Relaxed point defects in Ba3Y2O6 (I4/mmm)

Each is one defect in a periodic cell, named by the atoms that it adds and removes. Nearby atoms may have rearranged, and its site needn't be the most stable one. Unless it was free, the lattice is the bulk crystal's, which may come from another functional.

One interstitial Se atom (Ba15O30SeY10, charge -2), loosely relaxed in r2SCAN:
56
Lattice="8.748 -4.374 0 -4.374 -8.748 0 -2.187 -2.187 -10.7375" pbc="T T T"
Ba -2.228 -10.902 -10.727
Ba 2.223 -6.611 -10.729
Ba -2.2 -6.52 -10.695
O 4.351 -10.942 -9.377
O -4.376 -10.869 -9.173
O -0.026 -10.954 -9.149
O 4.387 -6.625 -9.123
O 0.043 -6.543 -9.053
O 2.176 -4.377 -9.009
O 2.195 -13.106 -8.881
O 2.213 -8.806 -8.939
O -2.194 -8.709 -8.785
O -2.208 -4.383 -8.817
Y -0.028 -13.204 -8.702
Y 0.018 -8.758 -8.677
Y 0.005 -4.285 -8.661
Y 4.356 -8.877 -8.334
Y -4.362 -8.623 -8.338
Ba 6.525 -6.549 -6.86
Ba -2.247 -11.01 -6.835
Ba 1.526 -11 -6.753
Ba 2.242 -6.472 -6.842
Ba -1.486 -6.545 -6.725
O 4.236 -4.403 -6.584
O 0.061 -8.771 -6.547
O 0.135 -4.333 -6.544
O -4.341 -9.681 -6.428
O 4.293 -7.834 -6.4
Se 4.404 -10.925 -6.089
O 1.509 -11.123 -4.235
O -2.097 -10.971 -4.236
O -1.416 -6.53 -4.207
O 2.084 -6.387 -4.234
O 6.508 -6.378 -4.213
Ba -4.4 -8.954 -4.032
Ba 4.37 -8.552 -3.978
Ba 0.007 -8.806 -3.884
Ba 4.298 -4.465 -3.946
Ba 0.104 -4.348 -3.903
Y 2.137 -10.974 -2.241
Y -2.123 -6.546 -2.229
Y 2.144 -6.558 -2.136
Y 6.565 -6.539 -2.119
Y 2.235 -2.19 -2.129
O 2.148 -8.765 -2.038
O -2.16 -4.358 -2.003
O 4.381 -10.937 -1.95
O -2.134 -8.736 -1.901
O 2.205 -4.372 -1.794
O 4.349 -6.588 -1.745
O 6.55 -4.367 -1.718
O 0.029 -2.16 -1.719
O 0.006 -10.929 -1.545
O 0.014 -6.521 -1.495
Ba 4.38 -13.086 -0.034
Ba 4.405 -8.786 -0.047

One interstitial Se atom (Ba15O30SeY10), loosely relaxed in r2SCAN:
56
Lattice="8.748 -4.374 0 -4.374 -8.748 0 -2.187 -2.187 -10.7375" pbc="T T T"
Ba 2.171 -10.902 -10.701
Ba -2.247 -6.566 -10.734
O -4.363 -10.925 -9.337
O -0.006 -10.922 -9.12
O 2.192 -8.712 -9.093
O 4.398 -6.509 -9.127
O 2.193 -4.335 -9.11
O -2.144 -8.721 -8.955
O 0.03 -6.534 -8.854
O -2.203 -4.374 -8.841
O 2.204 -13.084 -8.663
Y 0.027 -4.296 -8.661
Y 0.01 -13.101 -8.625
O 4.389 -10.926 -8.605
Y -4.35 -8.836 -8.55
Y 0.045 -8.765 -8.575
Y 4.323 -8.661 -8.552
Ba -2.025 -6.517 -7.069
Ba 2.223 -10.905 -6.853
Ba 6.509 -6.557 -6.875
Ba -2.134 -10.998 -6.796
Ba 2.146 -6.388 -6.844
O -4.316 -9.469 -6.554
O 0.089 -4.247 -6.558
O 0.118 -8.948 -6.461
O 4.107 -8.189 -6.542
O 4.198 -4.381 -6.508
Se 4.928 -10.962 -4.567
O 2.566 -11.304 -4.371
O -1.803 -6.409 -4.393
O 6.391 -6.612 -4.212
O 2.057 -6.283 -4.189
O 2.099 -2.454 -4.225
Ba -4.523 -9.372 -4.028
Ba 4.152 -8.12 -4.03
Ba 0.015 -4.409 -3.981
Ba -0.064 -8.664 -3.869
Ba 4.365 -4.311 -3.927
Y 2.362 -10.969 -2.263
Y -2.36 -6.541 -2.174
O 2.176 -8.721 -2.062
Y 6.485 -6.598 -2.078
Y 2.08 -6.472 -2.072
Y 2.211 -2.213 -2.141
O 0.086 -10.925 -2.045
O -2.214 -8.748 -2.032
O 4.296 -6.498 -1.754
O 6.56 -4.403 -1.812
O -0.119 -6.538 -1.735
O -0.03 -2.259 -1.746
O -2.255 -4.388 -1.609
O 2.152 -4.339 -1.527
O 4.34 -10.941 -1.259
Ba 0.027 -8.74 -0.068
Ba 4.402 -4.332 -0.023
Ba -0.034 -0.069 -0.04

One interstitial Se atom (Ba15O30SeY10, charge +2), loosely relaxed in r2SCAN:
56
Lattice="8.748 -4.374 0 -4.374 -8.748 0 -2.187 -2.187 -10.7375" pbc="T T T"
O -4.309 -10.881 -9.264
O 0.203 -10.848 -9.017
O -2.036 -8.67 -8.987
O -2.138 -4.379 -9.001
O 2.264 -4.251 -9.047
O 2.265 -13.19 -8.934
O 4.338 -10.858 -8.866
O 4.343 -6.61 -8.91
O 0.214 -6.542 -8.757
Y 0.064 -13.093 -8.694
Y -4.252 -8.742 -8.683
Y 0.058 -4.278 -8.668
Y 0.19 -8.723 -8.333
Y 4.487 -8.723 -8.332
O 2.383 -8.715 -7.585
Ba 2.214 -11.311 -6.913
Ba -2.039 -6.673 -6.934
Ba 6.797 -6.447 -6.9
Ba 2.226 -6.09 -6.9
Ba -2.12 -10.858 -6.783
O -4.334 -8.905 -6.561
O 4.394 -4.27 -6.594
O 0.208 -4.079 -6.572
O -0.444 -8.721 -6.316
O 5.259 -8.71 -6.189
Ba 3.041 -8.685 -4.732
Se 6.025 -8.714 -4.515
O -2.533 -6.373 -4.353
O 2.168 -11.132 -4.297
O 6.182 -6.543 -4.341
O -2.063 -11.115 -4.199
O 2.266 -6.235 -4.216
Ba 4.384 -4.296 -3.998
Ba -4.424 -8.723 -3.912
Ba 0.348 -4.299 -3.944
Ba -0.255 -8.762 -3.766
Y 2.189 -10.945 -2.179
Y 6.429 -6.579 -2.171
Y -2.286 -6.46 -2.185
O -2.277 -8.678 -2.076
O 2.156 -8.713 -2.139
Y 2.224 -6.496 -2.085
Y 2.167 -2.157 -2.105
O -0.07 -2.154 -1.971
O -0.041 -6.541 -1.885
O 6.51 -4.393 -1.827
O 0.005 -10.847 -1.711
O -2.132 -4.344 -1.657
O 4.33 -10.967 -1.568
O 2.178 -4.318 -1.589
O 4.34 -6.518 -1.323
Ba 4.407 -8.814 -0.091
Ba 0.116 -8.642 0.001
Ba 8.711 -4.414 -0.041
Ba 0.014 -4.345 -0.013
Ba 4.4 -4.234 -0.04

One interstitial Se atom (Ba15O30SeY10, charge +4), loosely relaxed in r2SCAN:
56
Lattice="8.748 -4.374 0 -4.374 -8.748 0 -2.187 -2.187 -10.7375" pbc="T T T"
Ba -2.168 -10.968 -10.723
Ba 2.276 -10.904 -10.668
O -2.148 -8.72 -9.24
O 4.415 -6.552 -9.176
O 0.023 -6.574 -9.112
O -4.307 -10.912 -9.036
O -2.178 -4.342 -8.993
O 2.279 -4.4 -8.874
O 2.212 -13.082 -8.754
O 2.238 -8.765 -8.703
Y 0.053 -4.38 -8.708
O 4.428 -10.807 -8.559
Y -0.036 -8.787 -8.593
Y -4.274 -8.674 -8.632
Y 0.031 -13.262 -8.41
O 0.03 -11.032 -8.363
Y 4.447 -8.592 -8.449
Ba -1.716 -2.177 -7.05
Ba 1.814 -6.557 -6.982
Ba 2.254 -10.922 -6.869
Ba -2.259 -10.857 -6.8
Ba -2.083 -6.585 -6.77
O 0.014 -4.403 -6.571
O -4.187 -8.944 -6.535
O -0.177 -8.407 -6.519
O 4.503 -7.928 -6.19
O 4.447 -5.293 -6.173
Se 4.488 -6.612 -5.048
O 2.496 -6.668 -4.496
O 6.406 -6.583 -4.538
O -1.892 -10.864 -4.24
O -2.543 -6.598 -4.215
O 2.181 -10.819 -4.126
Ba -0.003 -8.777 -3.963
Ba -4.314 -8.72 -3.948
Ba 0.073 -4.378 -3.914
Ba 4.431 -3.908 -3.693
Ba 4.334 -9.216 -3.619
Y 2.293 -6.586 -2.266
Y 6.532 -6.579 -2.279
O 0.091 -6.563 -2.243
Y -2.099 -6.601 -2.126
Y 2.179 -2.142 -2.139
Y 2.206 -10.932 -1.956
O -0.024 -2.187 -2.023
O 2.222 -4.391 -1.94
O 6.561 -4.398 -1.928
O -2.123 -8.744 -1.706
O 4.424 -6.587 -1.702
O -2.164 -4.382 -1.718
O 0.015 -10.949 -1.638
O 4.413 -10.929 -1.592
O 2.274 -8.716 -1.56
Ba -4.341 -8.761 -0.059
Ba 4.394 -4.423 -0.009
Ba 0.061 -4.324 -0.04

One interstitial Se atom (Ba15O30SeY10, charge -1, atomic moments summing to 0.8 μB), loosely relaxed in r2SCAN:
56
Lattice="8.748 -4.374 0 -4.374 -8.748 0 -2.187 -2.187 -10.7375" pbc="T T T"
Ba -6.545 -10.929 -10.731
Ba -2.225 -10.909 -10.715
Ba 2.205 -6.602 -10.732
Ba -2.147 -6.531 -10.719
O 4.361 -10.94 -9.473
O -0.05 -10.964 -9.084
O -4.359 -10.844 -9.072
O 2.173 -13.108 -9.003
O 2.21 -8.829 -8.994
O 4.365 -6.656 -9.039
O 0.073 -6.547 -8.993
O 2.176 -4.385 -8.993
O -2.183 -4.372 -8.947
O -2.188 -8.685 -8.781
Y -0.039 -13.217 -8.688
Y 0.02 -8.767 -8.67
Y 0.017 -4.289 -8.651
Y 4.38 -8.9 -8.48
Y -4.38 -8.597 -8.462
Ba -2.322 -10.923 -6.833
Ba 2.303 -6.552 -6.838
Ba 6.555 -6.552 -6.811
Ba 1.498 -11.042 -6.724
Ba -1.471 -6.559 -6.701
O 4.291 -4.499 -6.568
O 0.08 -8.783 -6.54
O 0.054 -4.262 -6.532
O -4.405 -9.356 -6.429
O 4.362 -8.136 -6.406
Se 4.399 -10.809 -6.158
O -2.128 -10.91 -4.254
O 2.101 -6.431 -4.256
O 1.535 -11.14 -4.214
O -1.452 -6.583 -4.195
O 6.52 -6.346 -4.203
Ba -4.408 -8.858 -3.92
Ba 0.011 -8.808 -3.879
Ba 4.298 -4.48 -3.933
Ba 0.076 -4.341 -3.899
Ba 4.392 -8.611 -3.828
Y 2.12 -10.98 -2.213
Y -2.107 -6.551 -2.205
Y 2.141 -6.555 -2.153
O 4.381 -10.925 -2.141
Y 6.572 -6.535 -2.11
Y 2.231 -2.179 -2.144
O 2.167 -8.768 -1.979
O -2.173 -4.357 -2.045
O -2.171 -8.736 -1.816
O 4.347 -6.579 -1.766
O 2.207 -4.369 -1.812
O 0.03 -2.17 -1.758
O 6.579 -4.362 -1.656
O -0.01 -10.921 -1.541
O 0.029 -6.538 -1.497
Ba 4.358 -8.78 -0.039

One interstitial Se atom (Ba15O30SeY10, charge +1, atomic moments summing to 0.8 μB), relaxed in r2SCAN:
56
Lattice="8.748 -4.374 0 -4.374 -8.748 0 -2.187 -2.187 -10.7375" pbc="T T T"
Ba 2.172 -10.905 -10.716
Ba 2.215 -6.543 -10.73
O -4.363 -10.947 -9.328
O 0.009 -10.95 -9.103
O 2.201 -8.75 -9.062
O 4.388 -6.546 -9.074
O 2.198 -4.351 -9.12
O -2.145 -8.736 -8.993
O 0.046 -6.559 -8.833
O -2.2 -4.405 -8.849
O 2.203 -13.118 -8.711
Y 0.029 -4.321 -8.661
Y 0.005 -13.128 -8.607
O 4.382 -10.955 -8.63
Y -4.35 -8.855 -8.56
Y 0.043 -8.791 -8.581
Y 4.336 -8.697 -8.523
Ba -2.021 -6.582 -7.108
Ba 2.187 -10.938 -6.918
Ba 6.543 -6.577 -6.86
Ba -2.145 -11.016 -6.782
Ba 2.149 -6.426 -6.836
O 0.091 -4.283 -6.555
O -4.308 -9.425 -6.539
O 0.091 -8.972 -6.464
O 4.128 -8.315 -6.473
O 4.224 -4.384 -6.485
Se 4.82 -10.818 -4.653
O 2.792 -11.162 -4.386
O -1.928 -6.529 -4.418
O 6.477 -6.594 -4.2
O 2.08 -6.262 -4.164
O 2.023 -2.488 -4.207
Ba -4.466 -9.335 -4.012
Ba 4.16 -8.023 -3.961
Ba -0.007 -4.395 -3.989
Ba -0.061 -8.652 -3.868
Ba 4.285 -4.311 -3.9
Y 2.35 -10.934 -2.25
Y -2.35 -6.521 -2.178
O 0.087 -10.896 -2.14
O -2.237 -8.732 -2.084
Y 6.507 -6.559 -2.069
Y 2.201 -2.202 -2.129
O 2.191 -8.697 -2.018
Y 2.06 -6.447 -2.039
O -0.138 -6.527 -1.763
O 4.299 -6.456 -1.755
O 6.562 -4.353 -1.844
O -2.264 -4.364 -1.652
O -0.031 -2.226 -1.732
O 2.153 -4.32 -1.496
O 4.346 -10.938 -1.327
Ba 0.032 -8.735 -0.043
Ba -0.075 -4.363 -0.004
Ba 8.708 -4.422 -0.016

One interstitial Se atom (Ba15O30SeY10, charge +3, atomic moments summing to 0.8 μB), loosely relaxed in r2SCAN:
56
Lattice="8.748 -4.374 0 -4.374 -8.748 0 -2.187 -2.187 -10.7375" pbc="T T T"
Ba -2.058 -10.831 -10.716
O -4.32 -10.882 -9.258
O 2.262 -13.191 -8.96
O 0.212 -10.844 -9.022
O -2.033 -8.666 -8.983
O -2.152 -4.375 -8.962
O 2.254 -4.239 -8.999
O 4.329 -10.845 -8.917
O 4.337 -6.615 -8.926
O 0.208 -6.543 -8.752
Y 0.059 -13.088 -8.696
Y -4.252 -8.735 -8.697
Y 0.046 -4.279 -8.646
Y 0.201 -8.727 -8.325
Y 4.468 -8.721 -8.345
O 2.4 -8.708 -7.526
Ba -2.037 -6.685 -6.971
Ba 6.787 -6.421 -6.973
Ba 2.215 -11.324 -6.907
Ba 2.223 -6.073 -6.884
Ba -2.135 -10.851 -6.775
O -4.345 -8.887 -6.571
O 4.425 -4.298 -6.593
O 0.115 -4.09 -6.534
O -0.456 -8.725 -6.313
O 5.303 -8.69 -6.132
Ba 3.001 -8.679 -4.74
Se 6.032 -8.689 -4.507
O 6.192 -6.696 -4.363
O -2.531 -6.25 -4.38
O 2.148 -11.109 -4.296
O -2.049 -11.145 -4.187
O 2.294 -6.227 -4.192
Ba 4.368 -4.267 -3.993
Ba -4.424 -8.729 -3.911
Ba 0.379 -4.312 -3.902
Ba -0.244 -8.806 -3.766
Y 2.194 -10.94 -2.178
O 2.169 -8.711 -2.158
Y -2.269 -6.478 -2.184
O -2.286 -8.683 -2.134
Y 6.434 -6.57 -2.146
Y 2.241 -6.503 -2.061
Y 2.174 -2.158 -2.092
O -0.073 -2.16 -1.96
O -0.039 -6.544 -1.877
O 6.515 -4.394 -1.876
O -2.142 -4.346 -1.756
O 0.008 -10.84 -1.693
O 4.346 -10.977 -1.599
O 2.179 -4.319 -1.582
O 4.361 -6.516 -1.302
Ba 4.404 -8.832 -0.098
Ba 0.02 -4.351 -0.016
Ba 8.708 -4.407 -0.049
Ba 4.394 -4.221 -0.027
